Relaxed structures from a DFT study of F on C's site at the Si core of the basal 90° Shockley partial in SiC (P63mc)

They can include metastable forms and reference structures, such as a clean host or a free molecule. Learned potentials proposed many of the starting structures, and made any amorphous part.

The defect in the dipole's cell (C447FSi448, charge +1), relaxed in r2SCAN:
896
Lattice="19.5527 -20.1928 -1.5565 17.7566 20.1928 1.5522 0 0 12.3107" pbc="T T T"
Si 8.977 -2.387 -0.185
C 8.891 -5.505 -0.063
C 17.587 -17.962 -0.014
Si 19.38 -17.338 -0.009
C 19.458 -15.448 -0.011
Si 15.941 -14.791 -0.011
Si 21.247 -14.823 -0.011
C 15.969 -12.904 -0.012
C 21.284 -12.921 -0.013
Si 14.205 -12.273 -0.012
Si 19.512 -12.287 -0.012
Si 24.851 -12.315 -0.018
C 14.203 -10.402 -0.013
C 19.518 -10.396 -0.011
C 24.86 -10.405 -0.011
Si 12.427 -9.79 -0.014
Si 17.74 -9.765 -0.011
Si 23.078 -9.76 -0.011
Si 28.43 -9.774 -0.013
C 12.41 -7.918 -0.019
C 17.716 -7.874 -0.01
C 23.066 -7.849 -0.007
C 28.438 -7.843 -0.007
Si 8.883 -7.354 -0.035
Si 14.168 -7.283 -0.012
Si 19.483 -7.242 -0.008
Si 24.843 -7.208 -0.007
Si 30.239 -7.243 -0.01
C 14.127 -5.407 -0.009
C 19.428 -5.352 -0.006
C 24.808 -5.294 0
C 30.271 -5.32 -0.009
Si 10.645 -4.888 -0.019
Si 5.414 -4.813 -0.022
Si 15.87 -4.749 -0.006
Si 21.19 -4.707 -0.007
Si 32.097 -4.706 -0.009
Si 26.584 -4.627 0.037
C 10.654 -3.057 -0.009
C 5.498 -2.927 -0.019
C 15.77 -2.858 0.001
C 21.072 -2.811 -0.008
C 32.243 -2.788 0
Si 13.986 -2.255 0.003
Si 3.801 -2.238 0.01
Si 19.253 -2.197 -0.004
Si 24.586 -2.115 0.028
C 13.782 -0.367 0.027
C 19.046 -0.312 -0.001
C 36.026 -0.301 -0.006
C 26.482 -2.693 0.124
Si 30.574 -2.031 0.114
C 4.063 -0.345 0.07
Si 5.94 0.243 0.122
Si 11.99 0.228 0.071
Si 27.144 0.547 0.371
Si 9.407 0.203 1.201
C 8.076 -3.029 1.362
Si 25.06 0.539 1.409
C 8.968 2.094 1.413
C 20.239 -17.979 1.533
C 22.122 -15.466 1.529
C 16.808 -15.431 1.526
Si 23.922 -14.852 1.522
Si 18.587 -14.806 1.527
C 13.325 -12.882 1.528
C 18.623 -12.912 1.527
C 23.953 -12.941 1.523
Si 16.856 -12.28 1.526
Si 22.178 -12.296 1.526
C 11.548 -10.411 1.526
C 16.858 -10.398 1.527
C 22.188 -10.396 1.529
C 27.537 -10.412 1.525
Si 9.771 -9.808 1.523
Si 15.082 -9.776 1.527
Si 20.405 -9.763 1.529
Si 25.757 -9.759 1.526
C 9.764 -7.944 1.511
C 15.06 -7.894 1.526
C 20.385 -7.863 1.531
C 25.758 -7.832 1.529
Si 11.528 -7.326 1.526
Si 16.82 -7.257 1.529
Si 22.158 -7.228 1.531
Si 27.544 -7.193 1.534
C 6.26 -5.457 1.515
C 11.508 -5.465 1.529
C 16.767 -5.372 1.532
C 22.107 -5.333 1.534
C 27.554 -5.262 1.542
Si 8.033 -4.878 1.457
Si 13.24 -4.788 1.529
Si 18.519 -4.726 1.533
Si 23.875 -4.678 1.539
Si 29.384 -4.666 1.522
C 2.901 -2.872 1.541
C 13.166 -2.897 1.541
C 18.405 -2.833 1.536
C 29.47 -2.757 1.472
Si 6.38 -2.359 1.525
Si 11.396 -2.312 1.526
Si 16.603 -2.217 1.542
Si 21.914 -2.174 1.541
Si 33.179 -2.17 1.55
C 21.676 -0.292 1.536
C 33.383 -0.278 1.504
Si 19.879 0.33 1.544
Si 35.185 0.343 1.526
Si 29.925 0.419 1.534
C 19.717 2.222 1.544
Si 5.187 2.796 1.544
Si 10.752 2.755 1.515
Si 16.149 2.821 1.546
Si 21.459 2.868 1.542
Si 31.862 2.902 1.544
C 5.25 4.697 1.535
C 10.688 4.659 1.531
C 16.065 4.712 1.543
C 21.391 4.751 1.546
C 31.921 4.782 1.542
Si 7.058 5.305 1.509
Si 12.469 5.313 1.539
Si 17.835 5.355 1.543
Si 28.422 5.459 1.547
C 7.077 7.227 1.527
C 12.444 7.225 1.541
C 17.797 7.251 1.543
C 23.116 7.285 1.548
C 28.424 7.322 1.542
Si 10.654 7.848 1.538
Si 16.013 7.868 1.543
Si 21.339 7.888 1.545
Si 26.649 7.916 1.548
C 10.658 9.768 1.543
C 16.008 9.764 1.544
C 21.328 9.765 1.542
C 26.643 9.775 1.538
Si 14.231 10.397 1.544
Si 19.559 10.395 1.543
Si 24.867 10.383 1.54
C 24.867 12.25 1.535
C 14.254 12.308 1.547
C 19.574 12.286 1.544
Si 16.047 12.926 1.546
Si 21.351 12.898 1.542
C 16.105 14.823 1.549
C 21.394 14.78 1.542
Si 17.905 15.449 1.549
C 23.744 -2.783 1.551
Si 27.645 -2.083 1.586
C 11.155 -0.422 1.592
C 1.356 -0.316 1.55
C 16.386 -0.331 1.559
Si 3.163 0.303 1.567
Si 14.565 0.284 1.583
C 3.359 2.195 1.55
C 14.379 2.177 1.55
C 30.083 2.298 1.557
C 24.902 2.391 1.552
Si 26.654 2.995 1.603
C 26.661 4.848 1.574
Si 23.141 5.408 1.553
C 18.025 17.345 1.555
Si 16.287 17.998 1.554
C 28.158 -0.236 1.723
C 6.751 -0.523 1.757
C 8.281 -0.528 2.471
Si 8.812 -2.359 2.905
Si 8.883 -7.341 3.045
C 8.88 -5.481 3.02
Si 10.619 -4.832 3.049
Si 24.67 -2.118 3.045
C 24.4 -0.236 3.005
C 30.828 -0.243 3.011
Si 7.945 2.718 2.971
C 7.955 4.641 3.026
C 17.58 -17.962 3.064
Si 19.374 -17.338 3.068
C 19.455 -15.447 3.066
Si 15.951 -14.779 3.066
Si 21.244 -14.822 3.066
C 15.976 -12.897 3.067
C 21.282 -12.92 3.065
Si 14.207 -12.275 3.068
Si 19.51 -12.287 3.066
Si 24.854 -12.313 3.058
C 14.205 -10.405 3.066
C 19.518 -10.396 3.068
C 24.865 -10.399 3.065
Si 12.43 -9.795 3.064
Si 17.739 -9.767 3.067
Si 23.082 -9.757 3.066
Si 28.431 -9.763 3.065
C 12.416 -7.928 3.059
C 17.715 -7.875 3.068
C 23.073 -7.845 3.069
C 28.441 -7.829 3.074
Si 14.17 -7.284 3.063
Si 19.483 -7.242 3.07
Si 24.854 -7.2 3.069
Si 30.234 -7.209 3.076
C 14.13 -5.408 3.064
C 19.427 -5.353 3.073
C 24.829 -5.287 3.07
C 30.264 -5.282 3.08
Si 5.415 -4.819 3.064
Si 15.869 -4.747 3.071
Si 21.189 -4.709 3.073
Si 32.095 -4.7 3.074
Si 26.618 -4.618 3.076
C 5.505 -2.941 3.072
C 10.577 -2.938 3.056
C 15.765 -2.854 3.078
C 21.065 -2.817 3.077
C 32.198 -2.8 3.074
C 26.579 -2.685 3.076
Si 3.798 -2.248 3.079
Si 13.976 -2.248 3.085
Si 19.25 -2.199 3.078
Si 30.433 -2.102 3.072
C 13.695 -0.366 3.14
C 3.981 -0.35 3.109
C 19.036 -0.315 3.075
C 36.016 -0.301 3.076
Si 5.773 0.24 3.145
Si 0.52 0.324 3.093
Si 17.238 0.311 3.087
Si 22.54 0.362 3.052
Si 32.576 0.369 3.051
C 6.073 2.131 3.067
C 11.661 2.119 3.086
C 17.065 2.205 3.083
C 22.348 2.248 3.083
C 32.714 2.258 3.075
C 27.524 2.377 3.147
Si 2.495 2.832 3.092
Si 13.451 2.781 3.09
Si 18.818 2.844 3.08
Si 24.063 2.933 3.103
Si 34.492 2.876 3.076
Si 29.272 3.006 3.094
C 13.376 4.68 3.081
C 18.737 4.731 3.082
C 24.026 4.802 3.102
C 29.298 4.853 3.082
Si 9.759 5.276 3.065
Si 15.155 5.334 3.082
Si 20.496 5.375 3.084
Si 25.778 5.446 3.108
Si 31.069 5.44 3.081
C 9.758 7.206 3.076
C 15.122 7.238 3.082
C 20.461 7.263 3.083
C 25.768 7.311 3.091
Si 7.977 7.858 3.07
Si 13.334 7.856 3.082
Si 18.682 7.878 3.082
Si 23.992 7.905 3.086
Si 29.308 7.92 3.082
C 13.334 9.764 3.083
C 18.672 9.765 3.082
C 23.983 9.77 3.08
Si 11.555 10.407 3.085
Si 16.9 10.397 3.083
Si 22.212 10.39 3.081
C 11.573 12.331 3.092
C 16.922 12.297 3.084
C 22.219 12.27 3.08
Si 13.372 12.942 3.086
Si 18.705 12.916 3.084
Si 23.992 12.868 3.073
C 13.419 14.847 3.087
C 18.761 14.807 3.086
Si 20.548 15.427 3.084
Si 15.238 15.462 3.088
C 15.366 17.362 3.094
Si 18.929 17.98 3.095
Si 11.819 0.218 3.187
Si 27.87 0.566 3.44
Si 8.344 0.212 4.293
C 8.062 -3.008 4.496
Si 29.97 0.547 4.468
C 8.798 2.081 4.503
C 20.238 -17.977 4.605
C 22.122 -15.463 4.603
C 16.806 -15.433 4.605
Si 18.587 -14.807 4.606
Si 23.922 -14.849 4.596
C 13.321 -12.889 4.606
C 18.622 -12.913 4.606
C 23.953 -12.938 4.597
Si 16.856 -12.279 4.606
Si 22.178 -12.295 4.602
C 11.548 -10.411 4.603
C 16.857 -10.398 4.607
C 22.189 -10.394 4.605
C 27.538 -10.409 4.6
Si 9.772 -9.809 4.598
Si 15.082 -9.774 4.605
Si 20.407 -9.761 4.606
Si 25.758 -9.754 4.603
C 9.765 -7.946 4.584
C 15.059 -7.892 4.604
C 20.39 -7.86 4.607
C 25.759 -7.828 4.609
Si 11.527 -7.323 4.589
Si 16.819 -7.256 4.607
Si 22.165 -7.223 4.608
Si 27.541 -7.179 4.614
C 6.261 -5.463 4.597
C 11.506 -5.46 4.582
C 16.766 -5.372 4.61
C 22.122 -5.324 4.61
C 27.534 -5.241 4.627
Si 8.024 -4.869 4.556
Si 13.246 -4.799 4.604
Si 18.518 -4.727 4.611
Si 23.898 -4.668 4.609
Si 29.338 -4.609 4.61
C 2.906 -2.867 4.62
C 13.18 -2.919 4.613
C 18.4 -2.835 4.614
C 23.807 -2.765 4.602
C 29.343 -2.631 4.602
Si 11.415 -2.365 4.626
Si 6.384 -2.3 4.608
Si 16.603 -2.217 4.618
Si 21.938 -2.172 4.605
Si 33.148 -2.17 4.605
C 1.373 -0.316 4.639
C 16.398 -0.332 4.624
C 21.685 -0.293 4.582
C 33.372 -0.279 4.604
Si 14.59 0.286 4.641
Si 19.882 0.328 4.603
Si 35.175 0.342 4.615
Si 25.11 0.39 4.601
C 3.374 2.189 4.634
C 14.394 2.18 4.623
C 19.714 2.221 4.618
C 24.953 2.286 4.633
C 30.141 2.393 4.62
Si 10.683 2.683 4.599
Si 5.208 2.782 4.627
Si 16.156 2.824 4.621
Si 21.455 2.867 4.619
Si 31.893 2.942 4.616
C 10.655 4.619 4.61
C 5.258 4.687 4.615
C 16.069 4.714 4.62
C 21.389 4.752 4.622
C 26.66 4.832 4.649
C 31.941 4.81 4.618
Si 7.065 5.293 4.588
Si 12.451 5.294 4.616
Si 17.837 5.356 4.62
Si 23.136 5.418 4.628
Si 28.422 5.451 4.631
C 7.08 7.221 4.605
C 12.435 7.215 4.618
C 17.798 7.252 4.621
C 23.113 7.291 4.625
C 28.424 7.316 4.623
Si 10.652 7.85 4.615
Si 16.013 7.868 4.62
Si 21.338 7.891 4.622
Si 26.649 7.915 4.627
C 10.656 9.771 4.621
C 16.008 9.765 4.621
C 21.327 9.767 4.62
C 26.643 9.774 4.616
Si 14.232 10.4 4.622
Si 19.558 10.395 4.621
Si 24.868 10.385 4.617
C 14.255 12.31 4.624
C 19.574 12.285 4.622
C 24.868 12.254 4.612
Si 16.047 12.926 4.624
Si 21.35 12.897 4.62
C 16.104 14.823 4.626
C 21.394 14.778 4.621
Si 17.904 15.449 4.626
C 18.023 17.348 4.634
Si 16.281 17.996 4.634
Si 27.372 -2.058 4.676
C 6.599 -0.403 4.687
Si 3.192 0.299 4.666
Si 26.663 2.974 4.677
C 11.024 -0.535 4.836
C 26.891 -0.23 4.799
C 9.484 -0.556 5.513
Si 8.977 -2.387 5.971
C 17.588 -17.961 6.139
Si 19.381 -17.338 6.144
C 19.458 -15.447 6.144
Si 15.941 -14.791 6.143
Si 21.247 -14.822 6.143
C 15.969 -12.904 6.144
C 21.283 -12.921 6.142
Si 14.205 -12.274 6.144
Si 19.512 -12.287 6.143
Si 24.852 -12.311 6.135
C 14.203 -10.402 6.143
C 19.518 -10.396 6.144
C 24.864 -10.398 6.141
Si 12.427 -9.79 6.141
Si 17.74 -9.765 6.144
Si 23.081 -9.756 6.143
Si 28.432 -9.764 6.14
C 12.41 -7.918 6.136
C 17.717 -7.873 6.145
C 23.073 -7.844 6.147
C 28.441 -7.829 6.148
Si 8.883 -7.354 6.12
Si 14.168 -7.283 6.143
Si 19.484 -7.241 6.146
Si 24.854 -7.198 6.148
Si 30.234 -7.208 6.14
C 8.891 -5.505 6.092
C 14.127 -5.407 6.147
C 19.429 -5.352 6.148
C 30.262 -5.28 6.141
Si 10.645 -4.888 6.136
Si 5.415 -4.813 6.134
Si 15.869 -4.749 6.149
Si 21.192 -4.707 6.146
Si 32.089 -4.692 6.143
C 10.654 -3.057 6.146
C 5.499 -2.927 6.136
C 21.072 -2.812 6.142
C 32.182 -2.78 6.137
Si 19.253 -2.198 6.149
Si 30.395 -2.097 6.115
C 24.228 -0.259 6.106
C 36.028 -0.302 6.145
C 30.65 -0.21 6.075
Si 22.479 0.352 6.131
Si 32.511 0.38 6.12
C 11.687 2.12 6.142
Si 7.956 2.722 6.09
C 7.959 4.644 6.125
Si 9.759 5.28 6.144
Si 7.977 7.861 6.147
C 24.828 -5.283 6.155
Si 26.617 -4.615 6.19
C 15.768 -2.858 6.157
Si 13.985 -2.255 6.159
Si 3.802 -2.238 6.165
Si 24.631 -2.112 6.172
C 13.781 -0.367 6.183
C 4.064 -0.346 6.226
C 19.046 -0.313 6.152
Si 11.989 0.228 6.226
Si 0.516 0.326 6.164
Si 17.233 0.311 6.166
C 6.103 2.14 6.183
C 17.062 2.204 6.163
C 22.34 2.247 6.153
C 32.702 2.26 6.154
C 27.512 2.352 6.229
Si 2.493 2.835 6.166
Si 13.463 2.793 6.153
Si 18.818 2.841 6.159
Si 24.059 2.936 6.156
Si 34.488 2.873 6.156
Si 29.263 2.955 6.172
C 13.38 4.688 6.156
C 18.737 4.729 6.16
C 24.024 4.803 6.16
C 29.291 4.823 6.167
Si 15.158 5.337 6.157
Si 20.496 5.374 6.161
Si 25.779 5.442 6.182
Si 31.062 5.429 6.158
C 9.758 7.209 6.152
C 15.122 7.24 6.158
C 20.461 7.262 6.161
C 25.768 7.308 6.168
Si 13.333 7.857 6.156
Si 18.682 7.877 6.16
Si 23.992 7.904 6.163
Si 29.308 7.921 6.16
C 13.333 9.765 6.158
C 18.673 9.765 6.16
C 23.983 9.769 6.157
Si 11.555 10.412 6.159
Si 16.901 10.396 6.16
Si 22.212 10.389 6.158
C 11.574 12.336 6.164
C 16.922 12.296 6.161
C 22.219 12.269 6.157
Si 13.373 12.945 6.164
Si 18.705 12.916 6.161
Si 23.993 12.865 6.152
C 13.423 14.849 6.166
C 18.761 14.807 6.163
Si 20.549 15.429 6.162
Si 15.236 15.464 6.165
C 15.35 17.365 6.167
Si 18.935 17.98 6.173
C 26.575 -2.681 6.256
Si 5.94 0.243 6.277
Si 27.162 0.538 6.531
Si 9.407 0.203 7.356
C 8.076 -3.029 7.518
Si 8.033 -4.878 7.612
Si 33.192 -2.169 7.649
C 33.385 -0.275 7.648
Si 25.065 0.536 7.565
C 8.968 2.095 7.568
C 20.239 -17.978 7.687
C 22.122 -15.465 7.684
C 16.81 -15.428 7.681
Si 23.922 -14.852 7.676
Si 18.589 -14.804 7.682
C 13.324 -12.883 7.683
C 18.623 -12.911 7.682
C 23.953 -12.941 7.675
Si 16.856 -12.28 7.682
Si 22.178 -12.296 7.68
C 11.548 -10.412 7.682
C 16.858 -10.398 7.682
C 22.188 -10.395 7.681
C 27.538 -10.411 7.677
Si 9.771 -9.808 7.679
Si 15.082 -9.776 7.682
Si 20.405 -9.762 7.683
Si 25.757 -9.758 7.681
C 9.764 -7.944 7.666
C 15.06 -7.894 7.681
C 20.386 -7.863 7.684
C 25.759 -7.831 7.687
Si 11.528 -7.326 7.681
Si 16.82 -7.257 7.684
Si 22.159 -7.227 7.685
Si 27.546 -7.191 7.692
C 6.26 -5.457 7.671
C 11.508 -5.465 7.684
C 16.767 -5.372 7.687
C 22.108 -5.332 7.686
C 27.557 -5.26 7.71
Si 13.24 -4.788 7.685
Si 18.52 -4.726 7.687
Si 23.877 -4.677 7.688
Si 29.388 -4.663 7.702
C 2.901 -2.872 7.695
C 13.166 -2.897 7.697
C 18.405 -2.833 7.689
C 23.749 -2.782 7.683
C 29.481 -2.753 7.746
Si 6.38 -2.359 7.681
Si 11.396 -2.312 7.681
Si 16.603 -2.217 7.697
Si 21.916 -2.174 7.684
C 11.155 -0.422 7.747
C 1.356 -0.316 7.704
C 16.386 -0.331 7.714
C 21.678 -0.292 7.683
Si 3.164 0.304 7.722
Si 14.565 0.284 7.738
Si 19.88 0.329 7.694
Si 35.186 0.344 7.674
Si 29.921 0.424 7.661
C 3.359 2.195 7.705
C 14.379 2.177 7.705
C 19.717 2.221 7.697
C 30.083 2.3 7.71
C 24.906 2.388 7.71
Si 5.188 2.796 7.699
Si 10.752 2.756 7.67
Si 16.149 2.821 7.701
Si 21.459 2.868 7.694
Si 31.862 2.904 7.695
C 5.251 4.697 7.69
C 10.688 4.659 7.686
C 16.065 4.712 7.698
C 21.391 4.751 7.7
C 26.663 4.844 7.731
C 31.921 4.783 7.697
Si 7.058 5.306 7.663
Si 12.468 5.314 7.694
Si 17.835 5.355 7.698
Si 23.141 5.407 7.705
Si 28.423 5.459 7.704
C 7.077 7.229 7.681
C 12.443 7.226 7.696
C 17.797 7.251 7.698
C 23.116 7.284 7.702
C 28.424 7.321 7.698
Si 10.654 7.85 7.692
Si 16.012 7.868 7.698
Si 21.34 7.888 7.699
Si 26.649 7.916 7.704
C 10.657 9.771 7.696
C 16.008 9.764 7.699
C 21.329 9.765 7.698
C 26.643 9.775 7.694
Si 14.231 10.398 7.698
Si 19.559 10.395 7.698
Si 24.867 10.383 7.695
C 24.867 12.25 7.69
C 14.255 12.307 7.7
C 19.575 12.286 7.699
Si 16.046 12.925 7.7
Si 21.351 12.897 7.697
C 16.105 14.821 7.701
C 21.395 14.779 7.698
Si 17.905 15.448 7.702
C 18.027 17.345 7.705
Si 16.289 17.996 7.697
Si 27.655 -2.084 7.79
Si 26.658 2.99 7.761
C 6.75 -0.523 7.913
C 28.161 -0.237 7.899
C 8.281 -0.528 8.627
Si 30.644 -2.027 9.049
Si 8.812 -2.359 9.061
C 30.853 -0.209 9.145
Si 7.944 2.718 9.126
C 17.584 -17.959 9.22
Si 19.378 -17.337 9.223
C 19.456 -15.446 9.222
Si 15.951 -14.779 9.222
Si 21.245 -14.821 9.221
C 15.976 -12.897 9.222
C 21.282 -12.92 9.219
Si 14.207 -12.276 9.223
Si 19.511 -12.287 9.221
Si 24.853 -12.317 9.212
C 14.205 -10.405 9.222
C 19.518 -10.396 9.222
C 24.862 -10.406 9.216
Si 12.43 -9.795 9.219
Si 17.739 -9.767 9.222
Si 23.079 -9.76 9.221
Si 28.43 -9.772 9.219
C 12.416 -7.928 9.215
C 17.715 -7.875 9.223
C 23.067 -7.849 9.223
C 28.438 -7.841 9.23
Si 8.883 -7.341 9.201
Si 14.171 -7.284 9.218
Si 19.483 -7.243 9.224
Si 24.845 -7.208 9.224
Si 30.238 -7.238 9.227
C 8.88 -5.481 9.175
C 14.13 -5.408 9.22
C 19.427 -5.354 9.226
C 24.812 -5.296 9.226
C 30.271 -5.312 9.237
Si 5.415 -4.819 9.22
Si 10.619 -4.832 9.205
Si 15.87 -4.747 9.226
Si 21.188 -4.709 9.226
Si 32.106 -4.71 9.225
Si 26.591 -4.629 9.231
C 5.504 -2.941 9.227
C 10.577 -2.938 9.211
C 15.766 -2.854 9.233
C 21.067 -2.816 9.225
C 32.283 -2.806 9.201
C 26.506 -2.696 9.216
Si 3.796 -2.248 9.235
Si 13.976 -2.248 9.241
Si 19.251 -2.199 9.229
Si 24.632 -2.118 9.192
C 19.036 -0.315 9.228
C 36.017 -0.299 9.227
C 24.382 -0.234 9.157
Si 0.521 0.324 9.247
Si 17.238 0.311 9.241
Si 22.53 0.363 9.202
Si 32.603 0.391 9.197
C 6.072 2.131 9.222
C 11.661 2.119 9.241
C 17.065 2.205 9.237
C 22.343 2.249 9.236
C 32.722 2.269 9.228
Si 2.496 2.832 9.247
Si 13.451 2.781 9.245
Si 18.818 2.844 9.234
Si 34.499 2.881 9.229
Si 29.272 3 9.249
C 7.955 4.641 9.181
C 13.376 4.681 9.236
C 18.737 4.731 9.236
C 29.298 4.848 9.239
Si 9.759 5.277 9.22
Si 15.155 5.334 9.238
Si 20.496 5.375 9.238
Si 31.069 5.438 9.237
C 9.758 7.207 9.23
C 15.122 7.238 9.237
C 20.461 7.263 9.238
C 25.767 7.311 9.246
Si 7.977 7.859 9.224
Si 13.334 7.856 9.237
Si 18.682 7.878 9.237
Si 23.991 7.905 9.241
Si 29.308 7.919 9.238
C 13.333 9.765 9.238
C 18.672 9.765 9.237
C 23.983 9.77 9.235
Si 11.555 10.409 9.234
Si 16.9 10.397 9.237
Si 22.211 10.39 9.236
C 11.573 12.334 9.236
C 16.922 12.297 9.239
C 22.218 12.27 9.235
Si 13.372 12.943 9.237
Si 18.705 12.916 9.239
Si 23.992 12.867 9.229
C 13.419 14.847 9.237
C 18.761 14.807 9.24
Si 20.548 15.427 9.239
Si 15.239 15.462 9.238
C 15.374 17.362 9.231
Si 18.93 17.98 9.247
C 13.696 -0.366 9.295
C 3.98 -0.35 9.264
Si 5.773 0.24 9.301
Si 11.819 0.219 9.342
C 27.526 2.367 9.309
Si 24.056 2.939 9.254
C 24.024 4.806 9.254
Si 25.777 5.446 9.262
Si 27.861 0.548 9.614
Si 8.343 0.212 10.448
Si 29.97 0.534 10.63
C 9.765 -7.946 10.739
Si 11.527 -7.323 10.745
C 11.507 -5.46 10.737
Si 8.024 -4.869 10.711
C 8.062 -3.008 10.651
F 30.084 -2.368 10.711
C 21.678 -0.291 10.737
C 8.797 2.081 10.658
Si 7.065 5.292 10.743
C 20.238 -17.976 10.762
C 22.122 -15.464 10.758
C 16.808 -15.431 10.761
Si 23.922 -14.85 10.752
Si 18.588 -14.806 10.762
C 13.321 -12.89 10.762
C 18.623 -12.912 10.761
C 23.953 -12.94 10.752
Si 16.856 -12.28 10.762
Si 22.178 -12.297 10.758
C 11.548 -10.411 10.758
C 16.858 -10.398 10.762
C 22.188 -10.396 10.76
C 27.534 -10.415 10.755
Si 9.772 -9.809 10.754
Si 15.082 -9.774 10.76
Si 20.405 -9.762 10.761
Si 25.748 -9.771 10.759
C 15.059 -7.892 10.759
C 20.386 -7.862 10.763
C 25.737 -7.855 10.764
Si 16.819 -7.256 10.762
Si 22.16 -7.226 10.763
Si 27.514 -7.226 10.77
C 6.26 -5.463 10.752
C 16.767 -5.372 10.765
C 22.113 -5.328 10.765
C 27.469 -5.308 10.784
Si 13.246 -4.799 10.759
Si 29.277 -4.842 10.775
Si 18.519 -4.727 10.766
Si 23.884 -4.673 10.764
C 2.904 -2.866 10.776
C 13.181 -2.919 10.768
C 18.404 -2.834 10.769
C 23.785 -2.768 10.757
Si 11.415 -2.365 10.781
Si 6.383 -2.299 10.763
Si 16.604 -2.217 10.773
Si 21.927 -2.172 10.76
Si 33.192 -2.159 10.76
Si 27.167 -2.024 10.843
C 6.598 -0.403 10.842
C 1.371 -0.316 10.795
C 16.399 -0.331 10.78
C 33.38 -0.27 10.758
Si 3.191 0.299 10.821
Si 14.591 0.286 10.796
Si 19.878 0.329 10.758
Si 35.185 0.346 10.77
Si 25.063 0.418 10.757
C 3.373 2.189 10.789
C 14.395 2.18 10.778
C 19.712 2.221 10.773
C 24.935 2.304 10.788
C 30.145 2.38 10.776
Si 10.683 2.683 10.754
Si 5.207 2.782 10.782
Si 16.157 2.824 10.776
Si 21.452 2.868 10.773
Si 31.896 2.941 10.772
Si 26.657 2.973 10.83
C 10.655 4.618 10.765
C 5.258 4.687 10.77
C 16.07 4.714 10.775
C 21.388 4.753 10.777
C 26.658 4.832 10.804
C 31.94 4.808 10.774
Si 12.452 5.293 10.772
Si 17.837 5.356 10.776
Si 23.134 5.42 10.783
Si 28.421 5.449 10.786
C 7.08 7.22 10.759
C 12.436 7.214 10.773
C 17.798 7.252 10.776
C 23.112 7.292 10.78
C 28.424 7.315 10.778
Si 10.652 7.848 10.77
Si 16.014 7.868 10.775
Si 21.337 7.891 10.777
Si 26.649 7.915 10.782
C 10.657 9.769 10.773
C 16.008 9.765 10.776
C 21.327 9.767 10.775
C 26.643 9.774 10.771
Si 14.232 10.4 10.776
Si 19.558 10.396 10.776
Si 24.868 10.384 10.772
C 14.254 12.311 10.777
C 19.573 12.286 10.777
C 24.868 12.254 10.767
Si 16.047 12.927 10.778
Si 21.35 12.897 10.775
C 16.104 14.824 10.779
C 21.394 14.778 10.776
Si 17.905 15.45 10.78
C 18.025 17.349 10.785
Si 16.285 17.998 10.779
C 11.024 -0.535 10.991
C 26.818 -0.189 10.955
C 9.484 -0.556 11.668
Si 7.955 2.721 12.245
C 24.207 -0.256 12.267
C 30.68 -0.193 12.252
Si 0.516 0.326 12.322
Si 17.233 0.311 12.322
Si 22.466 0.355 12.291
Si 32.537 0.394 12.284
C 6.103 2.14 12.338
C 11.688 2.12 12.297
C 17.062 2.204 12.318
C 22.334 2.249 12.31
C 32.709 2.266 12.311
Si 2.493 2.835 12.322
Si 13.463 2.793 12.309
Si 18.818 2.842 12.315
Si 24.05 2.944 12.313
Si 29.262 2.95 12.329
Si 34.494 2.877 12.313
C 7.959 4.644 12.281
C 13.381 4.687 12.311
C 18.737 4.729 12.315
C 24.021 4.809 12.317
C 29.291 4.818 12.322
Si 9.76 5.279 12.3
Si 15.159 5.337 12.312
Si 20.496 5.374 12.317
Si 25.777 5.444 12.336
Si 31.062 5.427 12.314
C 9.758 7.208 12.307
C 15.124 7.239 12.313
C 20.461 7.262 12.316
C 25.767 7.31 12.322
Si 7.977 7.856 12.302
Si 13.335 7.854 12.311
Si 18.682 7.877 12.316
Si 23.991 7.904 12.319
Si 29.308 7.921 12.314
C 13.335 9.762 12.313
C 18.672 9.765 12.315
C 23.983 9.77 12.312
Si 11.558 10.401 12.314
Si 16.9 10.397 12.315
Si 22.211 10.39 12.314
C 11.579 12.321 12.319
C 16.921 12.297 12.317
C 22.218 12.269 12.313
Si 13.375 12.94 12.319
Si 18.705 12.917 12.316
Si 23.993 12.865 12.308
C 18.761 14.808 12.318
C 13.427 14.851 12.322
Si 20.548 15.429 12.318
Si 15.244 15.464 12.32
C 15.371 17.364 12.323
Si 18.931 17.981 12.329
C 27.507 2.356 12.382
